Relaxed structures from a DFT study of Mn(EtCp)2 adsorbed on α-cristobalite SiO2(101) with 4.9 single silanols per nm²

They can include metastable forms and reference structures, such as a clean host or a free molecule. Learned potentials proposed many of the starting structures, and made any amorphous part.

A slab (C14H34MnO64Si32, net moment 5 μB), relaxed in r2SCAN+rVV10 with the first 40 atoms held:
145
Lattice="12.8567 0 0 -2.0524 12.6918 0 0 0 32" pbc="T T F"
H 7.08 2.814 5
H 3.353 5.987 5
H -0.375 9.16 5
H 8.755 12.333 5
H 1.73 0.184 5.474
H 10.859 3.357 5.474
H 7.132 6.53 5.474
H 3.405 9.703 5.474
O 5.86 1.102 6.332
O 2.133 4.275 6.332
O 11.262 7.448 6.332
O 7.535 10.621 6.332
Si 6.589 2.542 6.355
Si 2.862 5.715 6.355
Si -0.866 8.888 6.355
Si 8.264 12.061 6.355
Si 2.254 0.294 6.843
O 9.267 0.518 6.773
Si 11.383 3.467 6.843
O 5.539 3.691 6.773
Si 7.656 6.64 6.843
O 1.812 6.864 6.773
Si 3.929 9.813 6.843
O 10.941 10.037 6.773
O 0 2.816 6.898
O 9.129 5.989 6.898
O 5.402 9.162 6.898
O 1.675 12.335 6.898
Si 5.232 0.017 7.345
O 2.383 1.84 7.29
Si 1.505 3.19 7.345
O 11.512 5.013 7.29
Si 10.634 6.363 7.345
O 7.785 8.186 7.29
Si 6.907 9.536 7.345
O 4.058 11.358 7.29
O 7.806 2.577 7.414
O 4.078 5.75 7.414
O 0.351 8.923 7.414
O 9.48 12.096 7.414
Si 9.109 1.722 7.843
O 10.408 2.679 7.862
Si 5.378 4.891 7.852
O 6.678 5.849 7.862
Si 1.649 8.063 7.851
O 2.952 9.019 7.864
Si 10.78 11.237 7.853
O -0.776 12.195 7.863
O 5.245 0.65 8.83
O 1.515 3.83 8.826
O 10.677 7.016 8.815
O 6.892 10.165 8.836
O 8.944 1.137 9.336
O 5.199 4.299 9.344
O 1.442 7.47 9.339
O 10.595 10.662 9.352
O 9.141 5.417 10.217
Si 9.971 6.806 10.242
O 1.701 11.709 10.246
Si 4.56 0.421 10.271
O 0.049 2.198 10.271
Si 0.844 3.61 10.271
O 5.428 8.577 10.33
Si 6.237 9.978 10.301
O 8.984 8.045 10.535
O 3.559 1.649 10.597
O -0.169 4.824 10.599
O 5.27 11.224 10.646
Si 9.399 1.421 10.861
Si 5.665 4.541 10.878
Si 1.924 7.69 10.87
Si 11.065 10.883 10.887
O 3.383 7.055 11.109
O 10.849 0.783 11.18
O 9.55 2.999 11.163
O 7.137 3.936 11.153
O 5.781 6.114 11.206
O 2.058 9.262 11.207
O -0.328 10.266 11.155
O -1.679 12.453 11.243
Si 8.681 4.346 11.349
O 5.696 0.424 11.419
Si 12.407 1.139 11.396
O 2.005 3.63 11.397
O 11.114 6.802 11.39
Si 4.915 7.466 11.403
O 7.422 9.987 11.408
Si 1.228 10.634 11.371
Si 3.334 2.773 11.744
Si -0.414 5.948 11.741
Si 8.742 9.113 11.728
O 8.3 0.724 11.808
O 4.608 3.764 11.829
O 0.855 6.944 11.833
O 10.002 10.124 11.846
Si 5.025 12.356 11.789
O 8.941 5.004 12.819
O 1.476 11.27 12.845
O -0.202 1.774 12.879
O 5.047 8.029 12.913
H 9.855 4.964 13.135
O 8.427 8.325 13.115
H 0.709 1.729 13.204
O 2.969 2.072 13.17
O -0.784 5.236 13.161
H 8.783 7.436 13.23
H 2.345 11.149 13.245
H 7.896 12.049 13.179
H 5.933 8.196 13.254
O 4.781 11.718 13.254
H -0.324 4.427 13.404
H 3.501 1.329 13.471
H 10.185 1.997 13.63
H -1.219 9.507 13.777
H 5.552 11.564 13.82
H -0.471 12.15 14.035
C 7.774 12.045 14.252
H 8.694 2.275 14.502
C 9.733 1.942 14.622
H 11.209 7.317 14.823
C -0.992 9.382 14.839
H 7.693 9.862 14.752
H 0.073 9.122 14.882
C -0.881 11.973 15.019
C 9.742 0.514 15.085
C 7.639 10.888 15.084
H 10.41 3.928 15.193
C 11.046 8.227 15.406
H 9.979 8.462 15.392
Mn 9.7 12.054 15.4
C -1.195 10.689 15.548
H 11.521 2.624 15.641
C 10.466 2.899 15.556
H 1.106 1.321 15.94
C 0.935 0.257 16.029
C 9.575 0.054 16.417
H 11.328 8.008 16.437
C 7.486 11.334 16.414
H 10.038 2.887 16.559
C -1.65 10.887 16.878
C -1.598 12.273 17.177
H 9.49 0.682 17.291
H 7.395 10.701 17.284
H 10.869 10.114 17.552
H 0.166 0.041 18.11

A slab (C14H34MnO64Si32, net moment 5 μB), relaxed in r2SCAN+rVV10 with the first 40 atoms held:
145
Lattice="12.8567 0 0 -2.0524 12.6918 0 0 0 32" pbc="T T F"
H 7.08 2.814 5
H 3.353 5.987 5
H -0.375 9.16 5
H 8.755 12.333 5
H 1.73 0.184 5.474
H 10.859 3.357 5.474
H 7.132 6.53 5.474
H 3.405 9.703 5.474
O 5.86 1.102 6.332
O 2.133 4.275 6.332
O 11.262 7.448 6.332
O 7.535 10.621 6.332
Si 6.589 2.542 6.355
Si 2.862 5.715 6.355
Si -0.866 8.888 6.355
Si 8.264 12.061 6.355
Si 2.254 0.294 6.843
O 9.267 0.518 6.773
Si 11.383 3.467 6.843
O 5.539 3.691 6.773
Si 7.656 6.64 6.843
O 1.812 6.864 6.773
Si 3.929 9.813 6.843
O 10.941 10.037 6.773
O 0 2.816 6.898
O 9.129 5.989 6.898
O 5.402 9.162 6.898
O 1.675 12.335 6.898
Si 5.232 0.017 7.345
O 2.383 1.84 7.29
Si 1.505 3.19 7.345
O 11.512 5.013 7.29
Si 10.634 6.363 7.345
O 7.785 8.186 7.29
Si 6.907 9.536 7.345
O 4.058 11.358 7.29
O 7.806 2.577 7.414
O 4.078 5.75 7.414
O 0.351 8.923 7.414
O 9.48 12.096 7.414
Si 9.101 1.718 7.85
O 10.408 2.669 7.866
Si 5.38 4.894 7.852
O 6.68 5.851 7.862
Si 1.65 8.062 7.851
O 2.951 9.02 7.864
Si 10.781 11.239 7.854
O -0.774 12.194 7.864
O 5.216 0.654 8.829
O 1.547 3.825 8.825
O 10.656 7.002 8.827
O 6.946 10.182 8.82
O 8.863 1.141 9.34
O 1.456 7.463 9.339
O 5.214 4.328 9.354
O 10.6 10.68 9.361
O 0.056 2.179 10.219
O 5.458 8.526 10.205
Si 4.572 0.441 10.293
Si 0.87 3.58 10.263
O 9.229 5.327 10.255
Si 10.003 6.75 10.276
Si 6.256 9.933 10.25
O 1.732 11.715 10.309
O -0.151 4.795 10.57
O 8.986 7.958 10.622
O 5.243 11.144 10.575
O 3.575 1.656 10.656
Si 9.37 1.326 10.865
Si 5.686 4.558 10.887
Si 1.934 7.681 10.87
Si 11.058 10.898 10.901
O 10.841 0.684 11.027
O 3.413 7.087 11.116
O 7.152 3.94 11.156
O 5.814 6.13 11.249
O 2.034 9.252 11.214
O -0.337 10.28 11.179
Si 12.36 1.143 11.334
O 9.51 2.886 11.259
O -1.697 12.462 11.297
O 5.768 0.453 11.382
O 2.006 3.591 11.409
Si 8.706 4.282 11.388
O 11.166 6.771 11.402
Si 4.953 7.489 11.351
O 7.403 9.93 11.393
Si 1.22 10.632 11.406
Si -0.373 5.892 11.74
Si 5.009 12.251 11.736
O 8.348 0.539 11.847
Si 3.365 2.793 11.804
O 4.618 3.813 11.832
O 0.898 6.891 11.832
Si 8.738 9.09 11.752
O 9.989 10.114 11.837
O 12.523 1.943 12.742
O 5.163 8.203 12.806
O 8.962 4.946 12.855
O 1.454 11.205 12.907
O -0.707 5.13 13.142
O 4.649 11.491 13.133
H -0.368 4.229 13.232
H 9.88 4.925 13.161
H 6.057 8.145 13.168
O 8.411 8.39 13.188
H 4.921 10.568 13.208
H 2.368 11.39 13.162
O 3.256 2.174 13.289
H 8.819 7.535 13.364
H 12.458 1.402 13.55
H 2.46 1.692 13.541
H -0.41 8.219 13.633
H 8.162 11.695 13.559
H 10.529 11.442 13.962
H 11.117 9.235 14.178
C -0.995 8.508 14.506
H 0.161 12.273 14.482
H 6.775 11.677 14.639
C 7.864 11.709 14.61
C 10.795 12.264 14.609
H 10.028 1.154 14.796
C 1.311 0.015 14.889
H 11.333 7.622 14.867
H 0.523 9.884 15.14
H 8.254 10.803 15.08
C 10.43 0.27 15.307
C 11.928 0.365 15.349
C -0.086 9.087 15.581
C 1.221 1.081 15.818
H 0.626 8.319 15.905
C -0.158 1.294 16.11
H 2.049 1.651 16.215
H 10.032 0.32 16.326
H 9.906 9.17 16.354
H 12.298 2.07 16.748
C -0.812 9.617 16.782
C 10.648 9.59 17.018
Mn -1.624 11.94 16.998
C -0.211 10.278 17.885
H 0.848 10.456 18.009
C 10.381 10.224 18.261
H 9.414 10.326 18.731
C -1.231 10.651 18.805
H -1.084 11.122 19.766

A slab (C14H34MnO64Si32, net moment 5 μB), relaxed in r2SCAN+rVV10 with the first 40 atoms held:
145
Lattice="12.8567 0 0 -2.0524 12.6918 0 0 0 32" pbc="T T F"
H 7.08 2.814 5
H 3.353 5.987 5
H -0.375 9.16 5
H 8.755 12.333 5
H 1.73 0.184 5.474
H 10.859 3.357 5.474
H 7.132 6.53 5.474
H 3.405 9.703 5.474
O 5.86 1.102 6.332
O 2.133 4.275 6.332
O 11.262 7.448 6.332
O 7.535 10.621 6.332
Si 6.589 2.542 6.355
Si 2.862 5.715 6.355
Si -0.866 8.888 6.355
Si 8.264 12.061 6.355
Si 2.254 0.294 6.843
O 9.267 0.518 6.773
Si 11.383 3.467 6.843
O 5.539 3.691 6.773
Si 7.656 6.64 6.843
O 1.812 6.864 6.773
Si 3.929 9.813 6.843
O 10.941 10.037 6.773
O 0 2.816 6.898
O 9.129 5.989 6.898
O 5.402 9.162 6.898
O 1.675 12.335 6.898
Si 5.232 0.017 7.345
O 2.383 1.84 7.29
Si 1.505 3.19 7.345
O 11.512 5.013 7.29
Si 10.634 6.363 7.345
O 7.785 8.186 7.29
Si 6.907 9.536 7.345
O 4.058 11.358 7.29
O 7.806 2.577 7.414
O 4.078 5.75 7.414
O 0.351 8.923 7.414
O 9.48 12.096 7.414
Si 9.105 1.722 7.837
O 10.409 2.673 7.866
Si 5.381 4.894 7.851
O 6.68 5.851 7.862
Si 1.65 8.066 7.858
O 2.954 9.019 7.863
Si 10.774 11.238 7.854
O -0.774 12.187 7.865
O 5.257 0.614 8.848
O 1.532 3.785 8.846
O 10.668 7.016 8.818
O 6.939 10.175 8.823
O 8.88 1.137 9.319
O 5.223 4.319 9.353
O 1.457 7.515 9.366
O 10.521 10.684 9.35
O 9.241 5.309 10.195
O 5.479 8.499 10.223
Si 4.59 0.372 10.298
O 0.115 2.111 10.313
Si 0.901 3.527 10.307
Si 10.008 6.735 10.256
Si 6.269 9.91 10.26
O 1.7 11.677 10.273
O 3.618 1.613 10.638
O -0.119 4.739 10.631
O 8.965 7.913 10.614
O 5.247 11.114 10.594
Si 9.399 1.339 10.83
Si 5.707 4.54 10.883
Si 1.928 7.704 10.908
Si 11.026 10.83 10.881
O 10.844 0.652 11.018
O -0.363 10.183 11.007
O 7.181 3.932 11.15
O 3.408 7.1 11.124
O 9.564 2.897 11.222
Si 8.741 4.281 11.349
O 5.802 6.105 11.262
O 2.017 9.261 11.337
O -1.704 12.375 11.348
O 5.735 0.318 11.447
Si 12.365 1.067 11.395
O 2.06 3.542 11.433
O 11.168 6.737 11.38
Si 4.953 7.474 11.371
O 7.426 9.919 11.388
Si 1.147 10.621 11.38
Si 5.068 12.234 11.746
O 8.318 0.62 11.787
Si 3.413 2.731 11.801
O 4.667 3.757 11.834
Si -0.368 5.879 11.754
O 0.896 6.88 11.844
Si 8.729 9.037 11.757
O 10.004 10.025 11.845
O 12.474 1.811 12.832
O 9.015 4.963 12.805
O 5.149 8.172 12.829
O 1.296 11.246 12.868
H 0.957 12.132 13.037
H 9.94 4.965 13.097
O 3.22 2.012 13.234
O -0.746 5.171 13.175
H 6.051 8.177 13.177
O 8.364 8.319 13.173
O 5.099 11.535 13.219
H 8.714 7.434 13.323
H 4.731 10.647 13.308
H -0.314 4.333 13.376
H 7.954 12.169 13.429
H 6.198 2.271 13.451
H 11.99 1.43 13.581
H 3.969 1.999 13.851
H 9.971 2.141 13.925
H 6.151 4.852 13.965
H 3.006 12.659 14.324
C 7.89 12.643 14.397
C 6.129 1.938 14.479
C 9.957 1.347 14.661
C 5.537 0.718 14.936
H 8.221 3.929 15.017
C 6.415 5.083 14.998
H 6.937 6.044 15.002
Mn 7.784 0.42 15.214
C 6.618 2.645 15.611
C 7.292 3.981 15.594
H 5.486 5.194 15.56
C 7.721 11.97 15.635
H 7.71 10.897 15.764
C 9.818 1.522 16.061
C 5.697 0.666 16.343
H 9.759 2.469 16.578
H 7.574 4.246 16.617
C 9.705 0.254 16.672
C 6.357 1.853 16.748
H 3.278 12.574 16.989
H 6.632 2.11 17.762
H 6.922 10.602 18.052
H 5.58 11.743 18.138
C 7.535 12.686 18.143
C 6.592 11.54 18.499
H 9.255 0.913 18.636
H 8.529 12.468 18.551
H 6.542 11.392 19.579

A slab (C14H34MnO64Si32, net moment 5 μB), relaxed in r2SCAN+rVV10 with the first 40 atoms held:
145
Lattice="12.8567 0 0 -2.0524 12.6918 0 0 0 32" pbc="T T F"
H 7.08 2.814 5
H 3.353 5.987 5
H -0.375 9.16 5
H 8.755 12.333 5
H 1.73 0.184 5.474
H 10.859 3.357 5.474
H 7.132 6.53 5.474
H 3.405 9.703 5.474
O 5.86 1.102 6.332
O 2.133 4.275 6.332
O 11.262 7.448 6.332
O 7.535 10.621 6.332
Si 6.589 2.542 6.355
Si 2.862 5.715 6.355
Si -0.866 8.888 6.355
Si 8.264 12.061 6.355
Si 2.254 0.294 6.843
O 9.267 0.518 6.773
Si 11.383 3.467 6.843
O 5.539 3.691 6.773
Si 7.656 6.64 6.843
O 1.812 6.864 6.773
Si 3.929 9.813 6.843
O 10.941 10.037 6.773
O 0 2.816 6.898
O 9.129 5.989 6.898
O 5.402 9.162 6.898
O 1.675 12.335 6.898
Si 5.232 0.017 7.345
O 2.383 1.84 7.29
Si 1.505 3.19 7.345
O 11.512 5.013 7.29
Si 10.634 6.363 7.345
O 7.785 8.186 7.29
Si 6.907 9.536 7.345
O 4.058 11.358 7.29
O 7.806 2.577 7.414
O 4.078 5.75 7.414
O 0.351 8.923 7.414
O 9.48 12.096 7.414
Si 5.381 4.896 7.843
Si 9.106 1.718 7.854
O 10.406 2.675 7.864
O 6.681 5.851 7.863
Si 1.651 8.064 7.852
O 2.952 9.021 7.862
Si 10.777 11.236 7.851
O -0.776 12.191 7.864
O 5.222 0.643 8.837
O 1.517 3.823 8.831
O 10.647 7 8.827
O 6.954 10.192 8.813
O 5.207 4.324 9.34
O 1.472 7.475 9.346
O 10.567 10.642 9.338
O 8.917 1.15 9.356
O 0.039 2.175 10.241
O 5.438 8.565 10.198
Si 6.252 9.964 10.239
Si 4.57 0.442 10.302
Si 0.839 3.584 10.274
O 9.196 5.353 10.272
Si 9.982 6.77 10.273
O 1.713 11.73 10.324
O 5.252 11.191 10.54
O 3.596 1.681 10.649
O -0.166 4.804 10.611
O 8.962 7.977 10.603
Si 9.39 1.357 10.893
Si 5.673 4.586 10.864
Si 1.943 7.707 10.88
Si 11.054 10.852 10.868
O 10.858 0.743 11.145
O 3.419 7.108 11.145
O -0.342 10.217 11.094
O 7.124 3.944 11.159
O 5.822 6.159 11.202
O 2.056 9.278 11.224
O -1.67 12.422 11.214
O 9.499 2.923 11.272
Si 4.962 7.518 11.345
O 5.754 0.45 11.41
Si 12.414 1.105 11.368
O 1.98 3.584 11.417
Si 8.676 4.304 11.398
O 11.145 6.795 11.396
O 7.396 9.964 11.384
Si 1.188 10.631 11.401
Si 8.72 9.106 11.742
Si 5.02 12.264 11.732
O 8.334 0.581 11.846
Si 3.356 2.817 11.787
O 4.586 3.868 11.81
Si -0.387 5.936 11.753
O 0.894 6.921 11.83
O 9.991 10.098 11.832
O -0.2 1.748 12.839
O 5.217 8.217 12.799
O 8.889 4.961 12.877
O 1.301 11.207 12.907
H 6.125 8.162 13.134
O 4.715 11.474 13.12
H 0.663 1.619 13.249
H 9.785 4.899 13.236
O -0.753 5.253 13.184
O 8.349 8.393 13.161
H 5.011 10.558 13.195
O 3.115 2.183 13.255
H 6.155 2.549 13.253
H 2.179 11.388 13.258
H 8.781 7.559 13.373
H -0.221 4.518 13.503
H 10.118 0.138 13.794
H 3.885 2.064 13.832
H 6.193 5.24 13.779
H 10.709 2.782 13.959
H 3.724 4.891 14.165
C 6.093 2.518 14.332
H 4.2 6.55 14.552
H 6.214 0.329 14.788
C 5.796 5.086 14.786
C 4.324 5.504 14.84
C 10.31 0.028 14.865
H 7.596 10.657 14.87
H 9.319 12.453 14.947
C 10.339 2.627 14.962
C 6.113 1.343 15.145
C 5.986 3.655 15.193
Mn 8.087 2.654 15.396
H 6.377 5.739 15.448
C 7.412 11.581 15.424
H 6.348 11.816 15.357
C 10.095 1.35 15.543
H 10.237 4.693 15.826
H 3.926 5.374 15.848
C 10.105 3.627 15.951
C 6.027 1.752 16.493
C 5.954 3.163 16.524
H 7.648 11.387 16.471
C 9.689 1.575 16.884
C 9.7 2.969 17.137
H 6.049 1.099 17.353
H 5.881 3.776 17.411
H 9.403 0.812 17.593
H 9.431 3.447 18.067

The free adsorbate (C14H18Mn, net moment 5 μB), relaxed in r2SCAN+rVV10:
33
C14H18Mn
Mn -0.091 -0.917 -0.772
C 2.081 0.047 -0.092
C 1.847 -1.148 0.631
C 1.775 -1.276 2.122
C 0.698 -2.238 2.615
C 1.735 -2.2 -0.323
C 1.913 -1.643 -1.625
C 2.127 -0.252 -1.474
H 2.182 1.029 0.348
H 1.607 -0.284 2.551
H 2.749 -1.607 2.503
H 0.69 -2.295 3.705
H -0.293 -1.917 2.285
H 0.864 -3.247 2.233
H 1.601 -3.249 -0.102
H 1.917 -2.195 -2.554
H 2.278 0.456 -2.275
C -1.67 0.401 0.508
C -1.288 1.229 -0.577
C -0.652 2.579 -0.48
C -1.674 3.713 -0.593
C -1.654 0.559 -1.771
C -2.262 -0.68 -1.428
C -2.271 -0.777 -0.009
H -1.515 0.628 1.553
H -0.12 2.661 0.473
H 0.102 2.691 -1.266
H -2.42 3.638 0.199
H -2.199 3.664 -1.548
H -1.191 4.689 -0.518
H -1.499 0.931 -2.774
H -2.682 -1.399 -2.116
H -2.687 -1.589 0.569
